Relaxed structures: P-3m1 Sb2Te(0001) on P63/mmc MoSe2(0001)

4 cells of Sb2Te(0001) on 7 of MoSe2(0001), with [1-210] along [5-4-10]; the film is strained by +1.5% and +1.5% in the plane and −2.0% along its normal. The learned potential PET-MAD placed the film on the substrate, for up to three pairs of terminations. DFT then relaxed up to 6 Å on each side of the interface, with the rest of the substrate held and the rest of the film rigid, and the same atoms of each slab alone.

The interface (28 Mo, 24 Sb, 56 Se and 12 Te atoms), relaxed in r2SCAN+rVV10:
120
Lattice="-1.655 8.5995 0 -6.6199 -5.733 0 0 0 56" pbc="T T F"
Se -6.615 -1.911 7.361
Se -3.305 -1.911 7.361
Se -4.96 0.955 7.361
Se -1.65 0.955 7.361
Se -6.615 3.822 7.361
Se -3.305 3.822 7.361
Se -1.65 6.688 7.361
Mo -6.617 -3.823 9.015
Mo -4.962 -0.956 9.015
Mo -1.652 -0.956 9.015
Mo -6.617 1.91 9.015
Mo -3.307 1.91 9.015
Mo -4.962 4.777 9.015
Mo -1.652 4.777 9.015
Se -6.617 -1.912 10.664
Se -3.307 -1.912 10.664
Se -4.962 0.954 10.664
Se -1.653 0.954 10.664
Se -6.617 3.821 10.664
Se -3.308 3.821 10.664
Se -1.653 6.687 10.664
Se -6.62 -3.822 13.949
Se -4.965 -0.955 13.949
Se -1.655 -0.956 13.949
Se -6.62 1.911 13.949
Se -3.31 1.911 13.949
Se -4.965 4.777 13.949
Se -1.655 4.777 13.949
Mo -6.62 -1.911 15.608
Mo -3.31 -1.911 15.608
Mo -4.965 0.956 15.608
Mo -1.655 0.955 15.608
Mo -6.62 3.822 15.608
Mo -3.31 3.822 15.608
Mo -1.655 6.689 15.608
Se -6.62 -3.822 17.268
Se -4.965 -0.955 17.268
Se -1.655 -0.956 17.268
Se -6.62 1.911 17.268
Se -3.31 1.911 17.268
Se -4.965 4.777 17.268
Se -1.655 4.777 17.268
Se -6.62 -1.911 20.512
Se -3.31 -1.911 20.512
Se -4.965 0.956 20.512
Se -1.655 0.955 20.512
Se -6.62 3.822 20.512
Se -3.31 3.822 20.512
Se -1.655 6.689 20.512
Mo -6.62 -3.822 22.171
Mo -4.965 -0.955 22.171
Mo -1.655 -0.956 22.171
Mo -6.62 1.911 22.171
Mo -3.31 1.911 22.171
Mo -4.965 4.777 22.171
Mo -1.655 4.777 22.171
Se -6.62 -1.911 23.831
Se -3.31 -1.911 23.831
Se -4.965 0.956 23.831
Se -1.655 0.955 23.831
Se -6.62 3.822 23.831
Se -3.31 3.822 23.831
Se -1.655 6.689 23.831
Se -6.602 -3.81 27.066
Se -1.642 -0.956 27.076
Se -4.947 -0.945 27.079
Se -6.609 1.92 27.084
Se -3.302 1.916 27.067
Se -4.958 4.79 27.081
Se -1.649 4.79 27.072
Mo -6.611 -1.898 28.724
Mo -3.297 -1.903 28.744
Mo -4.952 0.962 28.737
Mo -1.638 0.962 28.716
Mo -6.611 3.833 28.738
Mo -3.303 3.825 28.728
Mo -1.644 6.695 28.739
Se -6.615 -3.799 30.37
Se -4.958 -0.947 30.398
Se -1.636 -0.939 30.393
Se -6.607 1.922 30.402
Se -3.284 1.909 30.372
Se -4.953 4.782 30.402
Se -1.655 4.777 30.383
Sb -3.092 -1.743 33.749
Sb -6.373 -4.648 33.8
Sb -7.191 -0.282 33.779
Sb -3.94 2.588 33.797
Sb -5.56 -2.222 35.267
Sb -2.268 0.653 35.256
Sb -6.383 2.081 35.336
Sb -3.067 4.979 35.268
Sb -4.719 0.22 37.574
Sb -1.411 3.089 37.571
Sb -5.547 4.524 37.573
Sb -2.241 7.388 37.576
Sb -6.371 -4.541 39.076
Sb -3.061 -1.674 39.076
Sb -7.198 -0.241 39.076
Sb -3.888 2.625 39.076
Te -5.545 -2.153 41.556
Te -2.235 0.714 41.556
Te -6.373 2.147 41.556
Te -3.063 5.013 41.556
Sb -4.719 0.237 43.214
Sb -1.409 3.104 43.214
Sb -5.547 4.537 43.214
Sb -2.237 7.404 43.214
Te -6.374 -4.538 45.109
Te -3.064 -1.672 45.109
Te -7.201 -0.238 45.109
Te -3.891 2.628 45.109
Sb -5.544 -2.144 47.052
Sb -2.234 0.722 47.052
Sb -6.372 2.156 47.052
Sb -3.062 5.022 47.052
Te -4.717 0.24 48.699
Te -1.407 3.107 48.699
Te -5.545 4.54 48.699
Te -2.235 7.407 48.699

The strained slab of P-3m1 Sb2Te(0001) alone (24 Sb and 12 Te atoms), relaxed in r2SCAN+rVV10:
36
Lattice="-1.655 8.5995 0 -6.6199 -5.733 0 0 0 28" pbc="T T F"
Sb -6.4 -4.63 6.508
Sb -3.09 -1.764 6.508
Sb -7.227 -0.33 6.508
Sb -3.918 2.536 6.508
Sb -5.57 -2.238 8.013
Sb -2.261 0.629 8.013
Sb -6.398 2.062 8.013
Sb -3.088 4.928 8.013
Sb -4.734 0.188 10.319
Sb -1.424 3.055 10.319
Sb -5.562 4.488 10.319
Sb -2.252 7.354 10.319
Sb -6.387 -4.582 11.813
Sb -3.077 -1.716 11.813
Sb -7.214 -0.283 11.813
Sb -3.904 2.584 11.813
Te -5.561 -2.194 14.293
Te -2.251 0.672 14.293
Te -6.389 2.105 14.293
Te -3.079 4.972 14.293
Sb -4.735 0.196 15.951
Sb -1.425 3.062 15.951
Sb -5.563 4.496 15.951
Sb -2.253 7.362 15.951
Te -6.39 -4.58 17.846
Te -3.08 -1.713 17.846
Te -7.217 -0.28 17.846
Te -3.907 2.586 17.846
Sb -5.56 -2.186 19.79
Sb -2.25 0.681 19.79
Sb -6.388 2.114 19.79
Sb -3.078 4.981 19.79
Te -4.733 0.199 21.436
Te -1.423 3.065 21.436
Te -5.561 4.499 21.436
Te -2.251 7.365 21.436

The interface (28 Mo, 24 Sb, 56 Se and 12 Te atoms), relaxed in r2SCAN+rVV10:
120
Lattice="-1.655 8.5995 0 -6.6199 -5.733 0 0 0 56" pbc="T T F"
Se -6.615 -1.911 7.282
Se -3.305 -1.911 7.282
Se -4.96 0.955 7.282
Se -1.65 0.955 7.282
Se -6.615 3.822 7.282
Se -3.305 3.822 7.282
Se -1.65 6.688 7.282
Mo -6.617 -3.823 8.937
Mo -4.962 -0.956 8.937
Mo -1.652 -0.956 8.937
Mo -6.617 1.91 8.937
Mo -3.307 1.91 8.937
Mo -4.962 4.777 8.937
Mo -1.652 4.777 8.937
Se -6.617 -1.912 10.586
Se -3.307 -1.912 10.586
Se -4.962 0.954 10.586
Se -1.653 0.954 10.586
Se -6.617 3.821 10.586
Se -3.308 3.821 10.586
Se -1.653 6.687 10.586
Se -6.62 -3.822 13.871
Se -4.965 -0.955 13.871
Se -1.655 -0.956 13.871
Se -6.62 1.911 13.871
Se -3.31 1.911 13.871
Se -4.965 4.777 13.871
Se -1.655 4.777 13.871
Mo -6.62 -1.911 15.53
Mo -3.31 -1.911 15.53
Mo -4.965 0.956 15.53
Mo -1.655 0.955 15.53
Mo -6.62 3.822 15.53
Mo -3.31 3.822 15.53
Mo -1.655 6.689 15.53
Se -6.62 -3.822 17.189
Se -4.965 -0.955 17.189
Se -1.655 -0.956 17.189
Se -6.62 1.911 17.189
Se -3.31 1.911 17.189
Se -4.965 4.777 17.189
Se -1.655 4.777 17.189
Se -6.62 -1.911 20.434
Se -3.31 -1.911 20.434
Se -4.965 0.956 20.434
Se -1.655 0.955 20.434
Se -6.62 3.822 20.434
Se -3.31 3.822 20.434
Se -1.655 6.689 20.434
Mo -6.62 -3.822 22.093
Mo -4.965 -0.955 22.093
Mo -1.655 -0.956 22.093
Mo -6.62 1.911 22.093
Mo -3.31 1.911 22.093
Mo -4.965 4.777 22.093
Mo -1.655 4.777 22.093
Se -6.62 -1.911 23.752
Se -3.31 -1.911 23.752
Se -4.965 0.956 23.752
Se -1.655 0.955 23.752
Se -6.62 3.822 23.752
Se -3.31 3.822 23.752
Se -1.655 6.689 23.752
Se -6.609 -3.807 27.007
Se -4.95 -0.943 27.015
Se -1.643 -0.946 27.005
Se -6.601 1.925 27.002
Se -3.298 1.926 27.013
Se -4.946 4.791 27.012
Se -1.64 4.783 27.011
Mo -6.605 -1.901 28.671
Mo -3.295 -1.901 28.669
Mo -4.95 0.968 28.669
Mo -1.643 0.963 28.663
Mo -6.607 3.836 28.659
Mo -3.295 3.833 28.675
Mo -1.637 6.699 28.656
Se -6.613 -3.817 30.316
Se -1.63 -0.951 30.311
Se -4.949 -0.941 30.331
Se -6.609 1.934 30.308
Se -3.295 1.92 30.331
Se -4.955 4.79 30.329
Se -1.634 4.795 30.327
Te -5.614 -3.129 33.847
Te -3.163 4.02 33.836
Te -2.349 -0.257 33.853
Te -6.455 1.122 33.859
Sb -4.799 -0.728 35.519
Sb -1.492 2.142 35.489
Sb -5.62 3.576 35.496
Sb -2.314 6.438 35.494
Te -6.467 -5.532 37.431
Te -3.149 -2.677 37.439
Te -7.299 -1.224 37.44
Te -3.973 1.643 37.44
Sb -5.629 -3.124 39.371
Sb -2.319 -0.258 39.371
Sb -6.457 1.175 39.371
Sb -3.147 4.042 39.371
Te -4.802 -0.735 41.028
Te -1.492 2.131 41.028
Te -5.63 3.564 41.028
Te -2.32 6.431 41.028
Sb -6.457 -5.515 43.511
Sb -3.147 -2.648 43.511
Sb -7.285 -1.215 43.511
Sb -3.975 1.651 43.511
Sb -5.631 -3.131 44.992
Sb -2.321 -0.264 44.992
Sb -6.458 1.169 44.992
Sb -3.148 4.036 44.992
Sb -4.803 -0.728 47.271
Sb -1.493 2.139 47.271
Sb -5.631 3.572 47.271
Sb -2.321 6.439 47.271
Sb -6.455 -5.51 48.757
Sb -3.145 -2.644 48.757
Sb -7.283 -1.21 48.757
Sb -3.973 1.656 48.757

The strained slab of P-3m1 Sb2Te(0001) alone (24 Sb and 12 Te atoms), relaxed in r2SCAN+rVV10:
36
Lattice="-1.655 8.5995 0 -6.6199 -5.733 0 0 0 28" pbc="T T F"
Te -5.641 -3.151 6.537
Te -2.331 -0.284 6.537
Te -6.468 1.149 6.537
Te -3.158 4.016 6.537
Sb -4.802 -0.73 8.178
Sb -1.492 2.136 8.178
Sb -5.629 3.569 8.178
Sb -2.319 6.436 8.178
Te -6.469 -5.539 10.117
Te -3.159 -2.672 10.117
Te -7.297 -1.239 10.117
Te -3.987 1.627 10.117
Sb -5.635 -3.133 12.044
Sb -2.326 -0.267 12.044
Sb -6.463 1.167 12.044
Sb -3.153 4.033 12.044
Te -4.809 -0.744 13.701
Te -1.499 2.122 13.701
Te -5.636 3.556 13.701
Te -2.326 6.422 13.701
Sb -6.463 -5.524 16.184
Sb -3.153 -2.657 16.184
Sb -7.291 -1.224 16.184
Sb -3.981 1.643 16.184
Sb -5.637 -3.139 17.665
Sb -2.327 -0.273 17.665
Sb -6.465 1.161 17.665
Sb -3.155 4.027 17.665
Sb -4.81 -0.736 19.944
Sb -1.5 2.13 19.944
Sb -5.637 3.563 19.944
Sb -2.327 6.43 19.944
Sb -6.462 -5.519 21.43
Sb -3.152 -2.652 21.43
Sb -7.289 -1.219 21.43
Sb -3.979 1.647 21.43
